Relaxed structures: AuCu on amorphous HfO2

The learned potential PET-MAD made the oxide and the electrode by melting and quenching. DFT then relaxed the atoms toward forces of 0.1 eV/Å.

A periodic stack of oxide and electrode (Au42Cu42Hf42O84), relaxed in r2SCAN:
210
Lattice="10.5 0 0 0 10.5 0 0 0 27.3457" pbc="T T T"
Hf 6.14 4.082 0.114
Hf 1.071 1.547 0.155
Hf 2.393 4.713 0.27
Hf 10.447 8.74 0.59
O 7.839 5.43 0.67
Hf 7.889 1.291 0.762
O 9.757 2.204 0.879
O 1.551 10.214 0.956
O 6.02 2.224 1.116
O 0.165 4.981 1.094
O 9.237 10.123 1.372
O 1.533 7.832 1.569
O 4.092 9.62 1.785
O 1.598 2.64 1.894
O 6.857 7.473 1.94
O 6.86 10.281 1.873
O 5.692 4.81 1.999
O 2.538 5.522 2.037
O 9.641 7.578 2.107
O 7.945 3.409 2.374
Hf 9.964 3.401 2.616
Hf 7.492 5.602 2.765
Hf 0.828 6.263 2.754
Hf 8.171 8.857 2.793
Hf 2.353 9.252 2.801
O 4.161 1.535 2.994
Hf 5.708 3.047 3.019
Hf 5.397 10.428 3.23
O 9.462 5.251 3.471
O 1.517 0.383 3.633
Hf 2.45 2.423 3.686
O 1.163 4.132 3.986
O 6.572 1.536 4.087
O 9.522 2.093 4.069
O 1.456 7.815 4.145
O 3.95 9.292 4.247
O 4.11 3.635 4.252
O 7.888 7.006 4.297
O 9.292 9.605 4.327
O 6.658 9.267 4.36
O 6.776 4.317 4.49
Hf 0.022 0.599 5.025
O 1.444 2.112 5.496
Hf 7.751 2.558 5.452
O 5.116 6.347 5.48
Hf 8.825 5.95 5.682
O 0.36 5.985 5.827
Hf 4.75 8.219 5.773
Hf 4.833 4.462 5.917
O 9.208 3.92 6.025
Hf 7.922 9.388 6.012
Hf 1.035 4.03 6.089
O 8.543 0.804 6.206
Hf 1.126 7.898 6.171
O 0.697 9.828 6.442
O 2.903 4.472 6.47
O 9.229 7.864 6.478
O 6.076 2.894 6.577
O 3.004 8.02 6.643
O 6.158 9.058 6.875
Cu 5.488 1.907 8.142
Au 7.161 5.962 8.202
Cu 0.922 10.326 8.321
Cu 9.186 7.77 8.477
Au 0.733 2.43 8.644
Au 9.299 4.361 8.67
Au 0.957 6.471 8.93
Au 3.165 1.331 9.207
Au 4.524 6.579 9.171
Au 2.858 4.256 9.34
Au 8.943 10.29 9.332
Au 2.812 8.785 9.508
Au 5.628 4.01 9.602
Cu 5.186 10.336 9.658
Au 6.937 8.423 9.764
Au 7.053 1.679 10.201
Cu 8.849 6.283 10.411
Cu 0.538 4.288 10.527
Cu 1.251 0.22 10.638
Au 0.031 8.425 10.702
Au 9.813 1.88 10.998
Cu 2.592 6.376 11.005
Cu 8.081 3.936 11.268
Au 6.336 6.13 11.289
Cu 4.615 8.162 11.378
Cu 3.513 10.345 11.55
Au 4.511 2.192 11.652
Cu 0.241 6.19 12.002
Cu 8.33 8.323 12.021
Au 6.275 10.237 12.095
Au 2.541 4.146 12.314
Au 2.131 8.388 12.668
Cu 10.37 10.198 12.665
Cu 8.09 1.67 12.81
Au 1.879 1.484 12.856
Au 10.251 3.781 12.984
Au 5.96 4.048 13.026
Cu 4.229 6.073 12.976
Au 8.331 5.917 13.154
Au 6.137 7.854 13.552
Cu 10.196 7.813 13.723
Cu 1.779 6.119 13.859
Au 3.949 10.134 14.08
Au 8.318 9.816 14.201
Cu 3.813 2.826 14.345
Au 6.047 1.486 14.391
Au 10.21 1.528 14.695
Au 8.023 3.554 14.765
Cu 3.711 7.667 14.753
Cu 1.443 3.475 15.091
Au 10.185 5.552 15.308
Cu 5.905 6.162 15.449
Cu 8.154 7.412 15.406
Cu 2.246 1.057 15.455
Au 3.468 5.167 15.517
Au 0.387 9.498 15.485
Au 6.109 9.365 15.892
Cu 8.025 1.23 16.08
Cu 1.549 7.21 16.12
Au 5.749 3.692 16.324
Cu 2.889 9.319 16.426
Cu 4.556 0.898 16.487
Cu 9.669 3.372 16.651
Cu 3.187 2.93 16.837
Cu 7.944 5.253 16.863
Cu 8.538 9.345 17.047
Cu 3.874 7.101 17.144
Cu 0.981 2.068 17.321
Cu 1.236 4.619 17.457
Au 9.695 7.09 17.615
Au 6.727 7.348 17.85
Cu 7.639 2.966 17.978
Au 6.687 0.531 18.228
Au 9.413 0.95 18.283
Cu 3.577 4.908 18.293
Au 0.749 9.278 18.269
Au 2.759 0.611 18.418
Au 4.702 9.191 18.419
Cu 1.878 6.815 18.624
Au 4.899 2.627 18.774
Cu 6.215 4.932 18.754
Cu 10.057 3.355 19.03
Cu 2.196 3.048 19.239
Cu 4.503 6.818 19.399
O 0.709 6.359 20.174
O 7.046 5.278 20.589
O 9.527 3.705 20.888
O 8.82 8.272 21.104
O 2.245 2.29 21.192
O 5.045 7.238 21.184
Hf 7.088 7.254 21.25
Hf 1.912 0.195 21.284
O 7.511 1.354 21.301
Hf 7.551 3.455 21.324
Hf 0.781 4.692 21.326
O 10.472 10.182 21.31
O 5.356 2.868 21.492
Hf 0.248 7.843 21.495
O 2.122 8.614 21.503
O 3.961 10.209 21.644
O 6.63 9.417 21.791
O 2.714 5.09 22.026
Hf 5.608 0.817 22.103
Hf 8.538 10.207 22.206
Hf 3.547 3.301 22.36
Hf 3.946 8.244 22.433
O 0.324 6.11 22.662
O 7.699 6.585 22.987
O 0.936 3.668 23.222
O 1.633 0.442 23.311
O 7.453 3.787 23.274
O 9.218 1.331 23.393
O 4.222 1.713 23.503
O 0.016 8.445 23.477
O 6.693 0.798 23.78
O 4.856 6.307 23.828
O 2.574 7.52 23.935
Hf 0.388 1.967 24.123
O 4.841 9.005 24.081
O 8.293 9.304 24.069
Hf 1.773 5.478 24.189
Hf 6.624 5.504 24.33
O 3.181 3.872 24.369
Hf 1.403 9.323 24.657
Hf 7.743 2.274 24.86
Hf 9.114 7.544 24.867
Hf 6.519 9.686 25.105
O 9.567 3.062 25.179
O 6.889 7.614 25.159
O 5.971 3.441 25.294
Hf 4.183 2.428 25.444
O 0.155 5.749 25.371
Hf 4.227 7.336 25.464
O 8.23 5.635 25.555
O 0.61 0.612 25.695
O 5.181 0.639 25.974
O 0.286 8.387 25.965
O 2.922 8.982 26.012
O 2.769 6.017 26.106
O 7.768 0.609 26.233
O 5.583 5.874 26.424
O 1.152 3.438 26.56
Hf 9.608 4.486 26.643
O 2.967 1.402 26.75
O 7.849 3.116 26.846
O 5.391 8.631 26.812
O 8.658 8.089 26.877
O 4.078 3.722 27.191
Hf 3.919 10.159 27.204
Hf 6.962 7.169 27.277

A periodic stack of oxide and electrode (Au42Cu42Hf42O84), relaxed in r2SCAN:
210
Lattice="10.5 0 0 0 10.5 0 0 0 26.9922" pbc="T T T"
O 10.229 0.376 0.074
Hf 3.35 1.92 0.161
O 8.942 3.699 0.522
Hf 7.026 3.104 0.568
O 1.995 8.367 0.712
Hf 5.912 0.076 0.761
Hf 6.362 7.244 0.766
O 4.788 8.828 0.834
O 2.087 5.369 0.879
O 4.549 6.322 0.875
O 7.425 9.13 1.033
O 10.149 8.385 1.326
O 5.287 1.937 1.445
O 10.207 5.634 1.402
O 2.811 0.487 1.554
Hf 0.755 10.132 1.63
Hf 0.608 3.828 1.69
O 7.912 6.489 1.833
O 2.629 3.087 1.942
Hf 4.006 4.701 1.979
O 6.1 4.319 2.081
Hf 1.077 6.959 2.057
O 0.494 1.764 2.318
O 7.689 2.371 2.536
Hf 8.557 8.399 2.71
O 9.375 10.31 2.677
O 5.898 10.408 2.765
O 2.833 7.546 3.086
O 5.946 7.823 3.119
Hf 4.335 9.031 3.108
Hf 7.734 4.676 3.314
Hf 2.538 1.583 3.419
O 1.434 5.168 3.372
Hf 9.337 1.57 3.649
Hf 5.977 1.808 3.572
O 9.643 3.746 3.582
O 1.542 10.093 3.608
O 10.134 7.432 3.655
O 4.186 2.867 3.845
O 4.284 5.412 3.83
O 4.069 0.37 4.28
O 7.763 6.222 4.518
O 6.543 3.733 4.64
O 8.069 8.771 4.622
O 7.544 1.118 4.758
O 1.339 2.372 4.764
Hf 3.094 6.693 4.966
Hf 0.885 4.267 5.064
O 4.244 8.38 5.086
O 9.944 0.54 5.289
Hf 6.292 7.607 5.295
Hf 4.708 4.077 5.468
Hf 0.984 9.601 5.51
Hf 9.413 7.102 5.628
O 1.415 7.606 5.584
O 2.695 4.782 5.816
O 6.154 9.614 6.049
O 10.079 5.317 6.061
O 5.054 6.084 6.128
Hf 8.204 10.201 6.117
Hf 4.42 0.129 6.307
O 4.876 2.076 6.26
O 9.833 8.905 6.536
O 2.44 10.419 6.487
O 7.67 7.401 6.762
Cu 6.119 2.115 7.82
Au 8.729 1.864 8.053
Cu 5.38 5.957 8.13
Cu 0.737 1.386 8.175
Au 10.297 3.99 8.478
Au 7.44 4.279 8.469
Cu 7.227 7.725 8.603
Au 7.08 10.355 8.841
Au 2.33 3.267 9.072
Au 0.651 8.543 9.102
Au 4.809 8.716 9.246
Au 2.666 10.473 9.197
Au 1.59 5.936 9.542
Au 9.439 6.441 9.544
Au 4.962 3.651 9.618
Cu 9.603 0.042 9.653
Cu 4.917 0.962 9.776
Cu 7.047 2.18 10.297
Au 4.123 6.246 10.343
Cu 0.243 2.154 10.416
Au 6.895 6.049 10.564
Cu 2.544 8.268 10.821
Au 8.252 8.701 10.866
Au 8.908 4.051 11.081
Cu 2.691 1.865 11.242
Au 1.02 10.36 11.479
Cu 6.576 0.054 11.664
Cu 1.128 4.008 11.668
Cu 3.95 10.263 11.762
Au 8.866 1.36 12.007
Cu 5.199 1.992 11.994
Au 5.633 8.15 12.047
Au 3.736 4.082 12.183
Cu 2.072 6.178 12.261
Au 0.092 7.896 12.26
Cu 8.127 7.013 12.856
Cu 0.744 1.893 13.04
Au 6.093 5.377 13.096
Au 10.137 5.403 13.362
Au 3.178 8.36 13.351
Cu 8.167 3.526 13.491
Cu 6.882 1.393 13.824
Au 3.335 1.531 13.826
Au 8.119 9.591 13.776
Cu 5.253 9.958 14.003
Cu 3.705 5.807 14.095
Au 0.707 9.912 14.231
Cu 5.314 3.221 14.266
Au 1.778 3.925 14.326
Cu 6.278 7.667 14.495
Cu 9.269 1.379 14.621
Cu 1.515 6.964 14.672
Cu 9.666 7.744 14.846
Au 7.987 5.65 15.256
Cu 9.91 3.591 15.366
Cu 1.162 1.659 15.579
Cu 7.398 2.984 15.692
Cu 4.021 7.577 15.749
Au 2.968 10.024 15.772
Au 5.326 1.159 15.995
Au 5.285 5.166 16.026
Cu 3.484 3.088 16.144
Cu 9.513 9.962 16.144
Cu 7.042 9.627 16.169
Cu 2.576 5.5 16.305
Au 10.498 5.882 16.625
Cu 0.953 8.428 16.649
Cu 6.329 7.332 16.816
Cu 4.894 9.402 17.31
Au 8.773 7.859 17.398
Au 8.266 1.206 17.48
Au 1.167 3.401 17.618
Au 8.748 3.95 17.736
Au 0.598 0.56 17.927
Cu 3.356 1.143 17.942
Au 6.002 3.109 17.916
Au 3.725 4.531 18.423
Cu 6.012 0.64 18.632
Cu 6.603 5.546 18.587
Au 2.632 9.187 18.589
Au 1.778 6.556 18.677
Au 4.537 7.187 18.685
Cu 6.729 8.708 18.699
Cu 0.15 8.658 19.066
O 3.163 1.64 19.9
Hf 1.608 2.876 20.393
O 7.483 5.381 20.366
O 7.511 8.613 20.419
O 5.948 0.392 20.601
O 10.332 8.023 20.895
O 2.038 4.69 21.075
Hf 8.449 7.029 21.15
O 10.448 2.461 21.251
Hf 4.51 1.533 21.352
O 4.998 3.523 21.452
Hf 1.36 6.643 21.527
O 9.214 0.049 21.886
Hf 7.201 9.918 21.896
Hf 6.655 4.572 22.035
O 10.012 5.884 22.028
O 2.665 2.504 22.235
O 3.418 6.584 22.229
O 3.379 10.38 22.311
O 7.014 6.451 22.568
O 1.605 8.284 22.741
Hf 9.296 1.878 22.794
O 8.323 3.748 22.758
Hf 3.302 4.489 22.782
O 7.25 1.293 22.854
O 8.503 8.362 22.882
O 5.793 8.781 22.95
Hf 3.743 8.501 22.972
Hf 10.394 9.311 23.018
O 4.855 1.489 23.549
O 0.726 0.695 23.598
O 5.203 4.855 23.629
O 1.51 5.236 23.609
Hf 2.883 1.241 23.845
Hf 9.832 4.947 23.77
O 10.391 3.096 24.246
Hf 7.164 7.602 24.331
O 2.992 3.318 24.602
O 8.258 5.777 24.694
O 8.857 1.074 24.832
Hf 6.512 1.244 24.789
O 3.447 8.851 24.86
O 10.003 9.028 24.929
O 7.028 9.663 25.108
Hf 0.236 1.562 25.531
O 3.353 6.034 25.484
O 6.406 3.124 25.556
Hf 5.232 4.969 25.618
O 5.627 7.128 25.647
O 2.197 0.956 25.736
Hf 1.902 4.708 25.716
O 0.058 5.492 25.698
O 4.807 0.837 26.167
O 8.123 7.607 26.31
Hf 8.705 9.679 26.28
Hf 3.505 7.799 26.53
O 1.171 3.032 26.795
Hf 8.882 5.735 26.83
O 7.421 1.085 26.909
O 4.139 3.825 26.939
O 6.842 5.228 26.87

A periodic stack of oxide and electrode (Au42Cu42Hf42O84), relaxed in r2SCAN:
210
Lattice="10.5 0 0 0 10.5 0 0 0 27.1137" pbc="T T T"
O 5.498 3.744 0.017
Hf 1.175 0.627 0.295
O 0.643 9.188 0.399
Hf 4.852 5.748 0.506
O 3.042 7.583 0.53
O 9.35 0.647 0.579
Hf 7.942 3.851 0.721
O 7.375 9.263 0.724
O 9.282 7.446 0.774
O 7.017 5.599 0.865
Hf 3.88 2.866 1.113
O 5.395 1.21 1.206
Hf 1.043 7.427 1.319
O 5.397 7.386 1.647
O 1.952 3.497 1.686
Hf 7.436 7.468 1.736
O 2.616 10.313 1.686
O 9.783 3.584 1.763
Hf 4.177 9.062 1.814
O 4.349 4.699 2.116
O 7.45 2.579 2.187
O 0.733 1.136 2.255
Hf 9.248 1.473 2.493
O 0.648 5.979 2.701
O 0.177 8.517 3.005
O 4.184 2.38 3.109
O 7.802 0.314 3.221
Hf 6.041 1.426 3.159
O 2.781 8.187 3.162
Hf 0.766 3.979 3.375
O 4.982 10.015 3.42
Hf 1.393 10.098 3.434
O 7.299 8.309 3.492
O 7.893 5.9 3.566
O 9.473 2.728 4.126
Hf 4.372 4.226 4.087
O 2.531 4.971 4.295
Hf 10.142 6.973 4.341
O 10.126 0.236 4.389
O 6.303 3.293 4.45
O 4.964 6.133 4.558
O 1.439 2.584 4.743
Hf 2.933 6.977 4.75
Hf 8.198 4.258 4.79
O 2.677 0.132 4.947
O 10.1 5.005 4.872
Hf 6.76 6.986 5.041
Hf 8.031 9.753 4.99
O 6.317 0.783 5.206
O 1.156 7.346 5.44
O 8.777 7.889 5.484
Hf 4.651 9.834 5.467
Hf 9.866 1.662 5.912
O 4.174 3.18 5.885
O 6.379 8.8 5.868
O 3.799 8.179 6.003
Hf 2.631 1.818 6.087
O 7.305 5.423 6.185
O 8.115 2.811 6.307
Hf 6.031 2.359 6.401
O 8.764 0.204 6.557
O 4.399 0.814 6.844
O 0.962 1.568 7.136
Cu 6.896 5.347 8.207
Au 8.808 7.266 8.413
Au 4.202 5.837 8.583
Cu 5.144 0.75 8.666
Au 0.786 5.747 8.688
Au 9.264 3.915 8.816
Cu 0.91 2.221 8.938
Au 7.463 1.805 9.023
Au 5.208 3.366 8.955
Au 2.533 7.878 9.156
Cu 2.564 4.006 9.252
Au 9.218 10.027 9.257
Au 6.181 7.567 9.461
Cu 3.281 1.717 9.857
Cu 6.726 10.027 9.97
Cu 0.123 7.904 10.062
Au 1.375 10.342 10.052
Cu 8.28 5.779 10.407
Cu 9.553 1.837 10.515
Au 4.146 9.764 10.496
Cu 5.907 5.21 10.731
Cu 8.263 8.229 10.991
Cu 5.739 1.621 11.115
Cu 1.86 5.799 11.098
Cu 10.178 4.337 11.23
Au 1.412 2.414 11.453
Au 4.203 7.003 11.495
Au 7.683 3.519 11.639
Au 3.859 3.798 11.555
Cu 1.883 8.338 11.748
Cu 10.143 9.431 11.932
Cu 6.13 8.822 12.024
Au 7.977 0.364 12.123
Cu 3.648 1.192 12.303
Au 10.137 6.704 12.378
Cu 1.563 0.087 12.764
Au 7.165 6.424 12.75
Cu 9.747 2.354 12.922
Cu 1.209 4.492 13.148
Cu 5.744 0.372 13.416
Cu 4.892 5.289 13.374
Au 3.781 9.226 13.403
Cu 8.384 8.637 13.539
Au 2.556 6.674 13.71
Cu 7.367 2.213 13.853
Au 4.751 2.686 14.05
Cu 0.779 8.547 14.026
Au 9.294 4.556 14.158
Au 1.646 2.185 14.274
Au 10.003 0.254 14.391
Cu 6.035 8.394 14.44
Au 6.721 4.42 15.123
Cu 8.044 6.674 15.224
Cu 2.135 10.356 15.225
Au 2.907 4.47 15.274
Au 7.468 10.439 15.447
Au 0.401 6.447 15.52
Cu 4.734 10.342 15.637
Cu 8.923 2.324 15.701
Au 4.981 6.431 15.73
Cu 3.189 8.278 15.795
Cu 9.372 8.655 15.793
Cu 0.478 3.733 16.005
Cu 3.415 2.02 16.233
Au 6.114 2.061 16.493
Cu 0.734 1.229 16.656
Cu 6.844 8.245 16.686
Cu 8.675 4.705 16.869
Cu 2.685 6.327 17.285
Au 1.077 8.569 17.318
Au 4.51 4.345 17.57
Au 3.069 10.436 17.757
Au 9.122 7.123 17.867
Au 9.461 10.317 17.921
Cu 5.759 10.457 17.91
Au 4.564 8.116 18.071
Au 9.64 2.624 18.222
Au 2.065 2.945 18.185
Au 0.476 5.169 18.199
Au 6.555 6.174 18.391
Cu 4.549 1.986 18.677
Au 7.004 3.512 18.663
Au 7.291 8.899 19.127
Cu 7.595 1.042 19.237
O 1.581 0.059 20.295
O 3.839 4.964 20.373
O 1.587 7.043 20.396
O 4.286 1.694 20.583
Hf 1.982 5.11 20.647
O 9.383 8.398 20.832
Hf 0.963 8.792 21.041
O 7.924 1.258 21.204
O 1.524 3.073 21.203
Hf 5.388 5.702 21.33
O 4.976 7.679 21.276
Hf 2.509 1.31 21.474
O 6.369 3.736 21.529
Hf 5.988 1.679 21.789
O 9.756 4.704 21.892
Hf 8.364 9.824 21.909
O 6.261 10.127 22.077
O 7.275 5.977 22.213
Hf 9.268 6.763 22.221
Hf 4.553 9.167 22.445
O 2.449 9.375 22.434
O 2.078 5.125 22.684
O 10.214 10.092 22.705
O 0.461 7.626 22.768
O 4.15 0.853 22.905
Hf 7.925 4.051 22.899
Hf 0.71 3.595 23.091
O 7.929 8.199 23.088
O 4.739 5.792 23.197
O 1.739 1.812 23.428
O 6.848 2.315 23.568
O 9.436 2.824 23.834
O 9.06 5.821 24.016
Hf 0.918 9.112 24.127
Hf 6.576 6.865 24.161
O 5.144 8.473 24.184
O 4.023 3.366 24.512
O 6.846 4.755 24.536
Hf 3.121 5.36 24.504
Hf 3.276 1.406 24.732
O 2.366 7.274 24.702
O 1.346 4.272 24.914
Hf 5.889 3.111 25.186
O 2.635 9.949 25.182
O 10.13 8.087 25.287
O 5.202 1.157 25.419
O 0.077 0.086 25.461
Hf 9.244 1.659 25.482
O 7.97 10.471 25.489
O 4.813 6.449 25.684
O 7.569 7.313 25.819
Hf 3.727 8.271 25.757
Hf 9.337 6.319 25.914
O 7.507 2.324 26.445
O 9.289 4.373 26.44
O 0.331 2.318 26.531
Hf 9.176 9.272 26.707
Hf 6.37 0.263 26.798
O 2.84 1.783 26.771
O 3.113 4.722 26.785
Hf 1.078 4.134 27.007
O 0.686 6.102 26.967
O 4.838 9.452 27.006

A periodic stack of oxide and electrode (Au42Cu42Hf42O84), relaxed in r2SCAN:
210
Lattice="10.5 0 0 0 10.5 0 0 0 27.0279" pbc="T T T"
Hf 5.595 2.303 0.205
Hf 7.908 4.865 0.28
Hf 8.098 9.951 0.253
O 1.702 0.882 0.355
Hf 5.4 7.164 0.384
O 9.607 8.525 0.486
O 4.26 0.636 0.847
O 1.404 5.973 0.955
O 6.837 0.886 1.125
O 6.621 8.813 1.087
O 1.814 3.441 1.188
O 1.622 8.578 1.15
O 7.12 3.349 1.339
O 3.997 5.871 1.427
O 6.713 6.052 1.55
O 4.124 8.486 1.553
O 9.988 2.755 1.84
O 4.381 2.98 1.839
O 9.205 5.391 1.858
O 9.005 0.056 2.042
Hf 2.634 1.496 2.158
Hf 2.65 7.217 2.343
Hf 0.513 4.595 2.439
Hf 5.532 10.145 2.352
Hf 8.162 1.933 2.527
Hf 10.329 9.006 2.492
O 1.128 0.132 2.81
O 0.693 7.122 3.124
Hf 4.36 4.487 3.152
O 3.767 0.196 3.326
Hf 7.744 5.963 3.302
O 2.501 5.231 3.383
O 8.662 7.795 3.376
O 6.493 1.211 3.467
O 1.761 2.403 3.779
O 8.105 3.964 3.869
O 5.659 5.761 4.01
O 5.809 9.348 4.2
O 2.893 7.864 4.26
O 8.985 1.47 4.443
O 0.249 4.739 4.5
O 10.198 9.461 4.518
Hf 0.661 0.734 4.704
O 4.137 3.369 4.785
Hf 1.376 6.55 5.052
Hf 3.878 9.562 5.166
Hf 6.853 0.479 5.297
O 7.686 6.524 5.331
Hf 8.93 8.166 5.432
Hf 8.885 3.217 5.535
Hf 2.11 3.527 5.52
O 2.148 10.408 5.64
O 0.323 2.434 6
Hf 5.787 6.417 6.039
O 5.012 0.644 6.082
O 7.09 2.365 6.109
O 2.419 5.366 6.151
O 7.93 9.621 6.185
O 0.046 7.318 6.277
O 4.6 7.98 6.382
Hf 4.942 2.692 6.661
O 5.397 4.665 6.774
O 3.017 2.616 6.992
Au 8.857 4.714 7.919
Cu 0.038 2.725 8.001
Cu 10.388 6.846 8.241
Au 7.269 7.001 8.38
Cu 4.529 7.886 8.402
Cu 6.131 4.695 8.669
Au 8.228 2.245 9.038
Au 9.021 8.862 9.071
Au 2.478 9.818 9.193
Au 5.261 10.175 9.241
Au 0.012 0.501 9.279
Au 2.27 7.008 9.431
Au 2.19 2.216 9.476
Au 5.5 2.342 9.538
Au 0.751 4.698 9.552
Au 3.685 4.501 9.795
Cu 7.602 0.174 10.252
Au 5.696 6.494 10.536
Au 8 4.535 10.672
Cu 4.006 8.48 10.837
Au 9.879 6.683 10.915
Cu 10.166 2.437 10.973
Au 7.612 8.39 11.422
Cu 1.545 0.624 11.457
Cu 5.643 0.036 11.752
Cu 1.829 3.881 11.781
Au 1.47 8.479 11.788
Cu 9.711 10.275 11.766
Au 3.736 1.997 11.879
Cu 7.657 2.118 11.899
Au 5.739 4.025 12.134
Au 3.581 6.113 12.191
Cu 9.736 4.276 12.557
Cu 7.706 6.116 12.746
Cu 3.48 10.076 12.743
Cu 5.476 8.139 12.802
Au 1.088 6.06 13.2
Au 7.605 10.376 13.407
Au 9.603 8.147 13.467
Au 9.675 1.805 13.595
Cu 5.659 1.85 13.644
Cu 3.697 3.892 13.718
Au 1.189 10.262 13.927
Cu 7.645 3.871 13.99
Cu 3.366 8.02 14
Au 1.147 3.593 14.346
Au 5.527 5.92 14.293
Cu 3.253 1.442 14.481
Cu 5.217 9.963 14.451
Cu 9.382 5.723 14.601
Cu 7.281 7.869 14.595
Cu 7.531 1.749 15.264
Cu 3.08 5.868 15.256
Cu 9.483 10.075 15.29
Au 1.205 7.772 15.392
Cu 5.66 3.574 15.471
Cu 9.409 3.492 15.732
Cu 0.98 1.459 15.825
Cu 3.124 9.778 15.751
Cu 5.099 7.921 15.887
Cu 7.38 5.457 16.036
Cu 5.16 1.24 16.169
Au 3.137 3.435 16.233
Cu 0.776 5.394 16.344
Au 7.093 9.892 16.301
Au 9.142 7.548 16.474
Au 9.263 1.283 17.338
Cu 7.477 3.214 17.261
Au 5.026 5.557 17.291
Au 0.79 9.741 17.347
Au 3.087 7.813 17.565
Au 2.956 1.056 17.654
Au 0.764 3.182 17.838
Au 9.224 5.104 17.946
Au 6.744 7.543 18.071
Au 5.007 9.742 18.119
Au 5.122 2.861 18.198
Cu 0.632 7.149 18.227
Cu 8.731 9.438 18.234
Au 2.502 5.256 18.399
Cu 7.006 1.022 18.695
Cu 6.843 4.737 19.118
Cu 9.028 2.891 19.376
Cu 8.846 7.235 19.353
O 1.628 1.435 19.822
Hf 0.965 9.99 20.147
O 0.013 8.106 20.165
O 2.628 8.971 20.435
O 7.176 1.285 20.774
O 4.054 3.532 20.861
O 4.451 0.795 20.953
Hf 4.448 9.26 20.976
O 6.703 4.196 21.055
O 8.571 6.154 21.113
O 6.568 9.011 21.121
O 9.823 0.196 21.171
O 4.896 7.04 21.157
Hf 2.817 1.975 21.279
O 9.553 2.961 21.312
Hf 3.699 5.458 21.442
O 1.859 6.018 21.559
Hf 5.773 2.397 21.708
Hf 0.132 6.981 21.831
Hf 6.859 7.141 21.799
Hf 7.979 10.276 21.872
O 1.674 0.33 22.081
Hf 8.417 4.301 22.229
Hf 10.487 1.653 22.643
O 8.557 8.22 22.708
O 1.701 2.879 22.814
O 10.03 5.436 23.041
O 3.954 9.34 23.002
O 4.169 2.085 23.121
O 0.823 8.284 23.086
O 6.524 0.502 23.219
O 4.408 5.061 23.235
O 6.847 3.168 23.345
O 8.96 0.632 23.515
O 7.295 5.786 23.474
O 6.146 7.975 23.689
Hf 2.037 9.652 23.754
O 9.401 3.124 23.98
O 1.112 0.894 24.432
Hf 2.817 2.127 24.544
Hf 5.409 9.77 24.495
Hf 7.714 1.764 24.617
Hf 5.782 4.968 24.643
Hf 8.003 7.556 24.567
Hf 0.05 4.738 24.819
O 3.499 0.209 25.132
O 7.57 9.278 25.424
O 1.659 5.853 25.51
O 9.638 6.592 25.483
O 1.424 3.334 25.625
O 1.756 8.734 25.64
O 6.109 1.016 25.677
O 6.768 3.618 25.914
O 3.989 3.123 26.01
O 4.494 5.75 26.043
O 6.955 6.333 26.023
O 4.686 8.648 26.091
O 8.998 1.247 26.372
O 9.623 4.081 26.516
Hf 0.648 7.405 26.629
Hf 2.81 4.74 26.782
Hf 0.196 2.242 27.002
Hf 3.082 9.684 26.968
